Relaxed surfaces of BaSrTi2O6 (I4mm)

Miller indices refer to the conventional cell with roughly a = 5.6 Å, c = 8.2 Å. A slab's termination, or an adsorbate's site, needn't be the most stable one. Unless it was free, the lattice is the bulk crystal's, which may come from another functional.

A (001) slab (6 Ba, 36 O, 6 Sr and 12 Ti atoms), relaxed in r2SCAN with the first 24 atoms held:
60
Lattice="7.8831 0 0 0 7.8831 0 0 0 27.8309" pbc="T T F"
Sr 3.942 0 11.91
Sr 0 3.942 11.91
Ba 0 0 11.955
Ba 3.942 3.942 11.955
O 1.971 1.971 12.055
O 5.912 1.971 12.055
O 1.971 5.912 12.055
O 5.912 5.912 12.055
Ti 1.971 1.971 13.903
Ti 5.912 1.971 13.903
Ti 1.971 5.912 13.903
Ti 5.912 5.912 13.903
O 1.962 0 14.035
O 5.921 0 14.035
O 0 1.962 14.035
O 3.942 1.98 14.035
O 1.98 3.942 14.035
O 5.903 3.942 14.035
O 0 5.921 14.035
O 3.942 5.903 14.035
Sr 0 0 15.921
Sr 3.942 3.942 15.921
Ba 3.942 0 15.966
Ba 0 3.942 15.966
Ba 3.942 0 7.954
O 1.811 1.811 8.021
O 6.072 1.811 8.021
Ba 0 3.942 7.954
O 1.811 6.072 8.021
O 6.072 6.072 8.021
Sr 0 0 8.318
Ti 1.997 1.997 9.789
Ti 5.886 1.997 9.789
Ti 1.997 5.886 9.789
Ti 5.886 5.886 9.789
O 3.942 1.897 10.006
O 1.897 3.942 10.006
O 5.987 3.942 10.006
O 3.942 5.987 10.006
O 1.983 0 10.061
O 5.9 0 10.061
O 0 1.983 10.061
O 0 5.9 10.061
O 1.938 2.005 16.145
O 5.945 2.005 16.145
O 1.938 5.878 16.145
O 5.945 5.878 16.145
Ti 2.021 1.921 17.915
Ti 5.862 1.921 17.915
Ti 2.021 5.963 17.915
Ti 5.862 5.963 17.915
O 1.958 0 18.055
O 5.925 0 18.055
O 3.942 1.983 18.056
O 3.942 5.9 18.056
O 0 2 18.308
O 1.941 3.942 18.308
O 5.942 3.942 18.308
O 0 5.883 18.308
Sr 0 3.942 19.621

A (001) slab (3 Ba, 18 O, 3 Sr and 6 Ti atoms), relaxed in r2SCAN with the first 10 atoms held:
30
Lattice="5.5742 0 0 0 5.5742 0 0 0 25.9455" pbc="T T F"
Sr 2.787 2.787 11.91
Ba 0 0 11.955
O 2.787 0 12.055
O 0 2.787 12.055
Ti 2.787 0 13.903
Ti 0 2.787 13.903
O 1.387 1.387 14.035
O 4.187 1.387 14.035
O 1.387 4.187 14.035
O 4.187 4.187 14.035
O 2.787 0 8.037
O 0 2.787 8.037
Ba 2.787 2.787 8.021
Sr 0 0 8.314
Ti 2.787 0 9.933
Ti 0 2.787 9.933
O 1.4 1.4 9.975
O 4.174 1.4 9.975
O 1.4 4.174 9.975
O 4.174 4.174 9.975
O 2.787 0 15.997
O 0 2.787 15.997
Ba 2.787 2.787 16.036
Sr 0 0 16.111
Ti 2.787 0 17.828
Ti 0 2.787 17.828
O 1.381 1.381 17.953
O 4.193 1.381 17.953
O 1.381 4.193 17.953
O 4.193 4.193 17.953

A (103) slab (10 Ba, 60 O, 10 Sr and 20 Ti atoms), relaxed in r2SCAN with the first 32 atoms held:
100
Lattice="9.6831 0 0 3.2089 10.6766 0 0 0 27.873" pbc="T T F"
Ti 3.277 1.925 11.996
Ti 4.881 7.264 11.996
Sr 6.519 0.951 12.61
Sr 8.124 6.289 12.61
O 1.724 0.944 12.721
O 2.522 3.601 12.721
O 7.381 3.602 12.741
O 3.328 6.282 12.721
O 4.127 8.939 12.721
O 8.986 8.94 12.741
Ti 1.672 5.318 13.201
Ti 3.277 10.656 13.201
O 4.173 1.656 13.947
O 9.011 1.664 13.921
Ba 4.933 4.338 13.856
O 9.809 4.321 13.921
O 5.777 6.994 13.947
O 10.615 7.002 13.921
Ba 6.538 9.676 13.856
O 11.414 9.659 13.921
Ti 8.146 3.372 14.407
Ti 9.751 8.71 14.407
Sr 1.706 2.398 15.021
Sr 3.31 7.736 15.021
O 6.593 2.39 15.132
O 7.392 5.047 15.132
O 8.198 7.729 15.132
O 8.996 10.386 15.132
O 2.568 5.049 15.152
O 4.173 10.387 15.152
Ti 4.938 1.426 15.612
Ti 6.542 6.765 15.612
O 2.656 2.089 7.519
O 4.197 7.501 7.462
O 8.82 6.084 7.851
Ba 6.462 6.794 8.549
Ti 1.436 2.456 8.661
Ti 3.045 7.839 8.671
Ba 4.787 1.472 8.851
O 9.7 1.334 9.077
O 10.645 4.161 9.088
O 11.396 6.673 9.103
O 12.161 9.556 9.088
O 5.452 4.197 9.192
O 7.078 9.506 9.203
Ti 9.607 5.84 9.305
Ti 8.155 0.464 9.83
O 2.463 2.121 10.242
O 7.26 2.119 10.194
O 4.104 7.547 10.247
O 9.707 10.244 10.214
Sr 3.217 4.866 10.329
O 8.049 4.883 10.285
O 8.845 7.495 10.297
Sr 4.944 10.143 10.352
Ti 6.455 3.951 10.613
Ti 8.055 9.152 10.634
Ba 9.657 3.02 11.435
Ba 11.212 8.171 11.448
O 8.905 0.243 11.516
O 4.078 0.26 11.513
O 4.858 2.859 11.497
O 5.671 5.592 11.526
O 6.472 8.234 11.539
O 10.583 5.544 11.592
Ba 8.252 0.382 16.208
Ba 9.872 5.817 16.194
O 4.177 3.09 16.341
O 5.001 5.786 16.334
O 3.435 0.443 16.399
O 5.858 8.42 16.403
O 10.566 8.475 16.355
O 8.923 3.14 16.479
Ti 3.411 4.831 16.902
Ti 5.055 10.08 16.951
Sr 6.476 3.876 17.256
Sr 8.314 9.14 17.333
O 2.517 6.507 17.454
O 3.339 9.205 17.456
O 5.885 1.294 17.572
O 7.43 6.328 17.575
O 0.943 1.239 17.722
O 1.714 3.809 17.693
Ti 9.77 2.89 18.035
Ti 11.499 8.189 18.131
Ba 3.535 1.858 18.75
O 4.102 4.612 18.664
O 5.649 9.924 18.706
O 9.853 7.226 18.8
O 10.642 9.903 18.807
Ba 5.15 7.18 18.868
Ti 6.799 0.934 19.133
O 8.428 1.867 19.124
Ti 8.398 6.136 19.134
O 9.265 4.466 19.156
Sr 1.92 5.5 19.613
Sr 3.358 10.383 19.619
O 2.721 7.917 19.738
O 5.565 1.194 20.299
O 7.258 6.6 20.327
